Relaxed structures from a DFT study of B on Si's site in HfSiO4 (I41/amd)

They can include metastable forms and reference structures, such as a clean host or a free molecule. Learned potentials proposed many of the starting structures, and made any amorphous part.

The perfect supercell (30 Hf, 120 O and 30 Si atoms), relaxed in HSEsol:
180
Lattice="9.8199 3.2733 8.8908 3.2733 -9.8199 -8.8908 -3.2733 9.8199 -8.8908" pbc="T T T"
O -0.001 1.207 -15.891
Si -0.001 0 -14.818
O 1.207 -3.273 -14.409
O 1.207 0 -13.745
Hf 3.273 0 -13.336
Si -0.001 3.273 -13.336
O 3.273 -2.066 -12.927
O 3.273 2.066 -12.927
O -0.001 2.066 -12.263
O -0.001 4.48 -12.263
Si 3.273 -3.273 -11.854
Hf -0.001 0 -11.854
Si 3.273 3.273 -11.854
O 2.066 0 -11.445
O 4.48 0 -11.445
O -2.067 6.546 -11.445
O 2.066 -3.273 -10.781
O 4.48 -3.273 -10.781
O 2.066 3.273 -10.781
O 4.48 3.273 -10.781
Si 3.273 -6.547 -10.372
Si 3.273 0 -10.372
Hf -0.001 3.273 -10.372
Hf 6.546 3.273 -10.372
O 6.546 -1.207 -9.963
O -0.001 1.207 -9.963
O 6.546 1.207 -9.964
O -0.001 5.339 -9.963
O 3.273 -7.754 -9.299
O 3.273 -5.34 -9.299
O 3.273 -1.207 -9.299
O 3.273 1.207 -9.299
O 3.273 5.339 -9.299
Hf 3.273 -3.273 -8.89
Si -0.001 0 -8.89
Si 6.546 0 -8.89
Hf 3.273 3.273 -8.89
Si -0.001 6.547 -8.89
O 1.207 -3.273 -8.482
O 5.339 -3.274 -8.482
O 1.207 3.273 -8.482
O 5.339 3.273 -8.482
O 7.753 3.273 -8.482
O 5.339 -6.547 -7.817
O 1.207 0 -7.817
O 5.339 0 -7.817
O 7.753 0 -7.817
O -1.208 6.546 -7.817
O 1.207 6.547 -7.817
Hf 3.273 -6.547 -7.409
Si 6.546 -3.273 -7.409
Hf 3.273 0 -7.409
Si -0.001 3.273 -7.409
Si 6.546 3.273 -7.409
Hf 3.273 6.546 -7.409
O 3.273 -4.48 -7
O 3.273 -2.066 -7
O 3.273 2.066 -7
O 9.819 2.066 -7
O 3.273 4.48 -7
O 6.546 -4.48 -6.336
O 6.546 -2.066 -6.336
O -0.001 2.066 -6.336
O 6.546 2.066 -6.336
O 0 4.48 -6.336
O 6.546 4.48 -6.336
O 0 8.613 -6.336
Hf 6.546 -6.547 -5.927
Si 3.273 -3.273 -5.927
Hf -0.001 0 -5.927
Hf 6.546 0 -5.927
Si 3.273 3.273 -5.927
Hf 0 6.546 -5.927
Hf 6.546 6.547 -5.927
O 4.48 -6.547 -5.518
O 2.066 0 -5.518
O 4.48 0 -5.518
O 8.612 0 -5.518
O 2.066 6.546 -5.518
O 4.48 6.546 -5.518
O 8.612 6.547 -5.518
O 2.066 -3.273 -4.854
O 4.48 -3.273 -4.854
O 8.612 -3.273 -4.854
O 2.066 3.273 -4.854
O 4.48 3.273 -4.854
O 8.612 3.273 -4.854
O 2.066 9.82 -4.854
Hf 6.546 -3.273 -4.445
Si 3.273 0 -4.445
Si 9.819 0 -4.445
Hf 0 3.273 -4.445
Hf 6.546 3.273 -4.445
Si 3.273 6.546 -4.445
O 6.546 -5.34 -4.036
O 6.546 -1.207 -4.036
O -0.001 1.207 -4.036
O 6.546 1.207 -4.036
O 0 5.339 -4.036
O 6.546 5.339 -4.036
O 6.546 7.754 -4.036
O 9.819 -5.34 -3.372
O 3.273 -1.207 -3.372
O 9.819 -1.207 -3.372
O 3.273 1.207 -3.372
O 9.819 1.207 -3.372
O 3.273 5.339 -3.372
O 3.273 7.753 -3.372
Hf 3.273 -3.273 -2.963
Hf 9.819 -3.273 -2.963
Si -0.001 0 -2.963
Si 6.546 0 -2.963
Hf 3.273 3.273 -2.963
Si 6.546 6.546 -2.963
Hf 3.273 9.82 -2.963
O 5.339 -3.273 -2.554
O 7.753 -3.273 -2.554
O 11.886 -3.273 -2.554
O 1.207 3.273 -2.554
O 5.339 3.273 -2.554
O 7.753 3.273 -2.554
O 5.339 9.82 -2.554
O 1.207 0 -1.89
O 5.339 0 -1.89
O 7.753 0 -1.89
O 5.339 6.546 -1.89
O 7.753 6.547 -1.89
Si 6.546 -3.273 -1.481
Hf 3.273 0 -1.481
Hf 9.819 0 -1.481
Si 6.546 3.273 -1.481
Hf 3.273 6.546 -1.481
Si 6.546 9.82 -1.481
O 9.819 -4.48 -1.073
O 3.273 -2.066 -1.073
O 9.819 -2.066 -1.073
O 3.273 2.066 -1.073
O 9.819 2.066 -1.073
O 3.273 4.48 -1.073
O 6.546 -2.066 -0.408
O 6.546 2.066 -0.408
O 6.546 4.48 -0.408
O 6.546 8.613 -0.408
O 6.546 11.027 -0.408
Si 9.819 -3.273 0
Hf -0.001 0 0
Hf 6.546 0 0
Si 3.273 3.273 0
Hf 6.546 6.546 0
O 2.066 0 0.409
O 4.48 0 0.409
O 8.612 0 0.409
O 4.48 6.546 0.409
O 8.612 6.546 0.409
O 8.612 -3.273 1.074
O 11.026 -3.273 1.073
O 4.48 3.273 1.073
O 8.612 3.273 1.073
Si 3.273 0 1.482
Si 9.819 0 1.482
Hf 6.546 3.273 1.482
Hf 6.546 9.82 1.482
O 6.546 -1.207 1.891
O 6.546 1.207 1.891
O 6.546 5.339 1.891
O 6.546 7.753 1.891
O 9.819 -1.207 2.555
O 3.273 1.207 2.555
O 9.819 1.207 2.555
Si 6.546 0 2.964
Si 6.546 6.546 2.964
O 5.339 3.273 3.373
O 7.753 3.273 3.373
O 7.753 0 4.037
O 7.753 6.546 4.037
Hf 9.819 0 4.446
Si 6.546 3.273 4.446
O 9.819 2.066 4.855
O 6.546 2.066 5.519
O 8.612 3.273 7.001

A periodic cell (1 B, 30 Hf, 120 O and 29 Si atoms, net moment 1 μB), relaxed in HSEsol:
180
Lattice="9.8199 3.2733 8.8908 3.2733 -9.8199 -8.8908 -3.2733 9.8199 -8.8908" pbc="T T T"
O 0.009 1.205 -15.893
Si 0.019 -0.003 -14.818
O 1.203 -3.277 -14.41
O 1.23 -0.001 -13.749
Hf 3.331 0.01 -13.373
Si 0.003 3.275 -13.335
O 3.294 -2.064 -12.938
O 3.281 2.075 -12.935
O 0.004 2.067 -12.263
O 0.001 4.481 -12.261
Si 3.276 -3.268 -11.859
Hf 0.02 -0.001 -11.858
Si 3.273 3.278 -11.856
O 2.081 -0.002 -11.457
O 4.495 0 -11.488
O -2.082 6.545 -11.455
O 2.066 -3.267 -10.789
O 4.48 -3.278 -10.785
O 2.067 3.27 -10.781
O 4.478 3.281 -10.78
Si 3.273 -6.546 -10.373
Si 3.294 -0.004 -10.396
Hf -0.003 3.272 -10.373
Hf 6.549 3.268 -10.372
O 6.545 -1.21 -9.981
O 0.003 1.205 -9.965
O 6.545 1.21 -9.977
O -0.001 5.34 -9.961
O 3.275 -7.753 -9.299
O 3.269 -5.339 -9.299
O 3.293 -1.208 -9.316
O 3.295 1.202 -9.318
O 3.267 5.349 -9.288
Hf 3.272 -3.274 -8.893
Si 0.001 -0.001 -8.89
Si 6.545 -0.001 -8.913
Hf 3.276 3.261 -8.903
Si -0.004 6.549 -8.891
O 1.198 -3.272 -8.489
O 5.335 -3.273 -8.481
O 1.21 3.273 -8.483
O 5.339 3.274 -8.479
O 7.756 3.274 -8.481
O 5.341 -6.537 -7.819
O 1.214 0.005 -7.824
O 5.343 -0.001 -7.827
O 7.748 -0.002 -7.827
O -1.211 6.544 -7.819
O 1.208 6.56 -7.815
Hf 3.276 -6.547 -7.409
Si 6.541 -3.271 -7.405
Hf 3.28 -0.007 -7.419
Si 0 3.273 -7.411
Si 6.55 3.273 -7.409
Hf 3.27 6.484 -7.39
O 3.264 -4.48 -6.999
O 3.266 -2.068 -7.003
O 3.276 2.058 -7.007
O 9.83 2.064 -7.006
O 3.276 4.462 -7.003
O 6.539 -4.475 -6.329
O 6.539 -2.064 -6.329
O 0 2.068 -6.336
O 6.552 2.067 -6.333
O 0.003 4.482 -6.339
O 6.548 4.481 -6.335
O 0.001 8.612 -6.339
Hf 6.547 -6.538 -5.927
Si 3.256 -3.273 -5.923
Hf 0.004 0.003 -5.928
Hf 6.545 0.001 -5.931
Si 3.278 3.253 -5.923
Hf -0.012 6.546 -5.926
Hf 6.554 6.544 -5.922
O 4.481 -6.542 -5.519
O 2.068 0.003 -5.521
O 4.481 0.001 -5.522
O 8.61 -0.001 -5.524
O 2.068 6.529 -5.533
O 4.475 6.529 -5.531
O 8.614 6.545 -5.515
O 2.137 9.883 -4.958
O 2.044 -3.271 -4.856
O 2.068 3.268 -4.856
O 4.486 3.267 -4.853
O 8.628 3.272 -4.854
O 4.465 -3.27 -4.846
O 8.605 -3.272 -4.844
Si 3.271 6.546 -4.452
Hf 6.536 -3.262 -4.431
Si 3.274 0.002 -4.448
Si 9.815 0 -4.448
Hf -0.004 3.273 -4.446
Hf 6.559 3.27 -4.44
O 6.54 -5.326 -4.027
O 6.544 -1.198 -4.027
O 0.005 1.21 -4.037
O 6.549 1.209 -4.031
O -0.003 5.342 -4.04
O 6.549 5.339 -4.035
O 6.524 7.753 -4.044
O 9.817 -5.327 -3.366
O 3.274 -1.203 -3.371
O 9.813 -1.204 -3.37
O 3.277 1.209 -3.372
O 9.819 1.207 -3.374
O 3.273 5.339 -3.378
O 3.272 7.754 -3.391
Hf 3.274 9.828 -3.055
Hf 3.253 -3.271 -2.964
Hf 9.813 -3.27 -2.956
Si 0.001 0 -2.967
Hf 3.278 3.275 -2.958
Si 6.542 6.55 -2.964
Si 6.547 0.007 -2.949
O 11.885 -3.271 -2.555
O 1.208 3.275 -2.554
O 5.325 9.818 -2.594
O 5.331 -3.24 -2.528
O 7.744 -3.239 -2.526
O 5.347 3.266 -2.546
O 7.762 3.265 -2.547
O 1.209 -0.002 -1.894
O 5.342 0.011 -1.872
O 7.751 0.01 -1.872
O 5.336 6.54 -1.891
O 7.752 6.551 -1.894
Hf 3.276 -0.002 -1.485
Hf 9.818 -0.001 -1.485
Si 6.555 3.276 -1.471
Hf 3.272 6.556 -1.483
Si 6.526 9.815 -1.501
Si 6.537 -3.237 -1.45
O 9.812 -4.478 -1.065
O 3.262 -2.064 -1.071
O 9.823 -2.062 -1.067
O 3.283 2.063 -1.065
O 9.819 2.061 -1.068
O 3.279 4.48 -1.073
O 6.551 2.068 -0.383
O 6.552 4.477 -0.399
O 6.526 8.61 -0.421
O 6.527 11.023 -0.423
O 6.541 -2.052 -0.33
Si 9.816 -3.27 0.005
Hf 0.002 -0.003 -0.003
Hf 6.547 0.045 0.05
Si 3.28 3.276 0.004
Hf 6.541 6.536 0.005
O 2.077 0.001 0.401
O 4.499 -0.03 0.436
O 8.595 -0.031 0.436
O 4.475 6.548 0.412
O 8.613 6.546 0.407
O 8.604 -3.259 1.079
O 11.023 -3.275 1.078
O 4.484 3.269 1.081
O 8.616 3.265 1.079
Si 3.274 0.002 1.484
Si 9.82 -0.001 1.485
Hf 6.549 3.228 1.522
Hf 6.536 9.814 1.471
O 6.541 5.327 1.898
O 6.54 7.746 1.89
O 6.547 1.15 1.98
O 6.547 -1.128 2.094
O 3.26 1.216 2.544
O 9.835 1.213 2.544
O 9.819 -1.21 2.554
B 6.547 0.156 3.041
Si 6.538 6.538 2.966
O 5.337 3.289 3.383
O 7.757 3.289 3.381
O 7.683 0.062 3.934
O 7.748 6.549 4.038
Hf 9.763 0.007 4.411
Si 6.548 3.286 4.451
O 9.813 2.069 4.847
O 6.548 2.086 5.525
O 8.615 3.28 6.999

A periodic cell (1 B, 30 Hf, 120 O and 29 Si atoms, charge -1), relaxed in HSEsol:
180
Lattice="9.8199 3.2733 8.8908 3.2733 -9.8199 -8.8908 -3.2733 9.8199 -8.8908" pbc="T T T"
O 0.006 1.203 -15.891
Si 0.023 -0.007 -14.816
O 1.204 -3.283 -14.414
O 1.234 -0.004 -13.749
Hf 3.362 0.003 -13.377
Si -0.001 3.273 -13.336
O 3.283 -2.065 -12.936
O 3.285 2.074 -12.932
O 0.002 2.066 -12.263
O -0.004 4.48 -12.263
Si 3.272 -3.269 -11.858
Hf 0.028 -0.004 -11.86
Si 3.273 3.277 -11.853
O 2.084 0.008 -11.451
O 4.499 0.006 -11.483
O -2.085 6.538 -11.451
O 2.065 -3.266 -10.785
O 4.478 -3.278 -10.784
O 2.065 3.275 -10.782
O 4.479 3.289 -10.778
Si 3.273 -6.547 -10.372
Si 3.297 0.013 -10.392
Hf -0.001 3.273 -10.372
Hf 6.546 3.261 -10.372
O 6.545 -1.215 -9.971
O 0.001 1.208 -9.963
O 6.547 1.215 -9.971
O -0.003 5.338 -9.963
O 3.274 -7.755 -9.299
O 3.271 -5.339 -9.299
O 3.297 -1.196 -9.314
O 3.297 1.219 -9.311
O 3.264 5.358 -9.293
Hf 3.272 -3.266 -8.895
Si 0.003 -0.001 -8.891
Si 6.546 0 -8.915
Hf 3.277 3.302 -8.884
Si -0.005 6.547 -8.891
O 1.215 -3.273 -8.483
O 5.335 -3.274 -8.479
O 1.206 3.276 -8.481
O 5.342 3.278 -8.475
O 7.757 3.273 -8.479
O 5.339 -6.54 -7.817
O 1.216 0.008 -7.824
O 5.345 0.004 -7.824
O 7.747 -0.004 -7.824
O -1.217 6.538 -7.824
O 1.199 6.559 -7.812
Hf 3.273 -6.547 -7.408
Si 6.541 -3.274 -7.405
Hf 3.283 0.013 -7.42
Si -0.001 3.273 -7.409
Si 6.551 3.273 -7.405
Hf 3.269 6.636 -7.367
O 3.266 -4.476 -7
O 3.267 -2.059 -7.004
O 3.277 2.084 -7.001
O 9.825 2.059 -7.004
O 3.276 4.508 -6.995
O 6.537 -4.478 -6.33
O 6.539 -2.066 -6.331
O 0.003 2.067 -6.336
O 6.553 2.066 -6.331
O -0.004 4.48 -6.336
O 6.555 4.478 -6.33
O -0.012 8.609 -6.347
Hf 6.548 -6.543 -5.924
Si 3.249 -3.267 -5.925
Hf 0.003 -0.002 -5.929
Hf 6.546 0 -5.927
Si 3.279 3.297 -5.928
Hf -0.004 6.549 -5.929
Hf 6.544 6.543 -5.924
O 4.479 -6.544 -5.518
O 2.068 0.009 -5.523
O 4.48 0.007 -5.523
O 8.612 -0.007 -5.523
O 2.059 6.536 -5.508
O 4.483 6.535 -5.507
O 8.613 6.543 -5.518
O 2.136 9.82 -4.954
O 2.038 -3.27 -4.858
O 4.462 -3.269 -4.852
O 2.07 3.28 -4.854
O 8.63 3.268 -4.852
O 8.605 -3.279 -4.85
O 4.487 3.279 -4.85
Hf 6.533 -3.263 -4.434
Si 3.273 0.005 -4.448
Si 9.819 -0.005 -4.449
Hf -0.001 3.273 -4.446
Hf 6.559 3.263 -4.434
Si 3.271 6.54 -4.443
O 6.537 -5.33 -4.029
O 6.542 -1.202 -4.029
O 0.006 1.207 -4.036
O 6.55 1.201 -4.03
O -0.008 5.339 -4.036
O 6.554 5.33 -4.029
O 6.533 7.746 -4.041
O 9.819 -5.331 -3.371
O 3.268 -1.204 -3.378
O 9.82 -1.211 -3.375
O 3.272 1.211 -3.375
O 9.824 1.204 -3.378
O 3.273 5.331 -3.371
O 3.272 7.735 -3.367
Hf 3.273 9.82 -3.099
Hf 3.244 -3.27 -2.969
Hf 9.812 -3.274 -2.958
Hf 3.28 3.274 -2.958
Si 6.545 6.542 -2.962
Si 6.546 0 -2.938
O 11.885 -3.275 -2.554
O 1.207 3.274 -2.554
O 5.32 9.813 -2.592
O 5.327 -3.25 -2.542
O 7.742 -3.249 -2.54
O 5.35 3.249 -2.54
O 7.765 3.249 -2.542
O 1.207 -0.007 -1.894
O 5.331 0.001 -1.882
O 7.761 -0.002 -1.882
O 5.34 6.531 -1.888
O 7.754 6.544 -1.891
Si 6.533 -3.249 -1.462
Hf 3.285 0 -1.481
Hf 9.807 0 -1.481
Si 6.559 3.248 -1.462
Hf 3.273 6.559 -1.481
Si 6.521 9.807 -1.501
O 9.812 -4.481 -1.068
O 3.257 -2.067 -1.075
O 9.824 -2.068 -1.069
O 3.268 2.068 -1.069
O 9.835 2.067 -1.075
O 3.28 4.481 -1.068
O 6.539 -2.047 -0.37
O 6.553 2.047 -0.37
O 6.554 4.462 -0.402
O 6.522 8.601 -0.42
O 6.521 11.015 -0.423
Si 9.814 -3.275 0.005
Si 3.278 3.274 0.005
Hf 6.542 6.517 0.007
Hf 6.547 13.085 -0.005
Hf 6.546 0 0.137
O 2.057 -0.001 0.408
O 4.462 0.001 0.405
O 8.63 -0.001 0.405
O 4.477 6.542 0.416
O 8.612 6.543 0.41
O 8.611 -3.263 1.083
O 11.026 -3.281 1.074
O 4.481 3.263 1.083
O 8.62 3.26 1.079
Si 3.266 0.002 1.48
Si 9.826 -0.002 1.48
Hf 6.549 3.184 1.524
Hf 6.536 9.806 1.471
O 6.543 5.312 1.896
O 6.541 7.735 1.889
O 6.546 -1.137 1.991
O 6.546 1.136 1.991
O 9.829 -1.214 2.546
O 3.263 1.213 2.546
O 9.83 1.21 2.544
B 6.546 0 2.964
Si 6.539 6.523 2.963
O 5.335 3.284 3.384
O 7.76 3.283 3.382
O 7.683 -0.001 3.937
O 7.749 6.539 4.037
Hf 9.73 -0.004 4.405
Si 6.548 3.28 4.448
O 9.809 2.065 4.846
O 6.547 2.084 5.524
Si 9.82 3.268 5.923
O 8.614 3.278 6.998
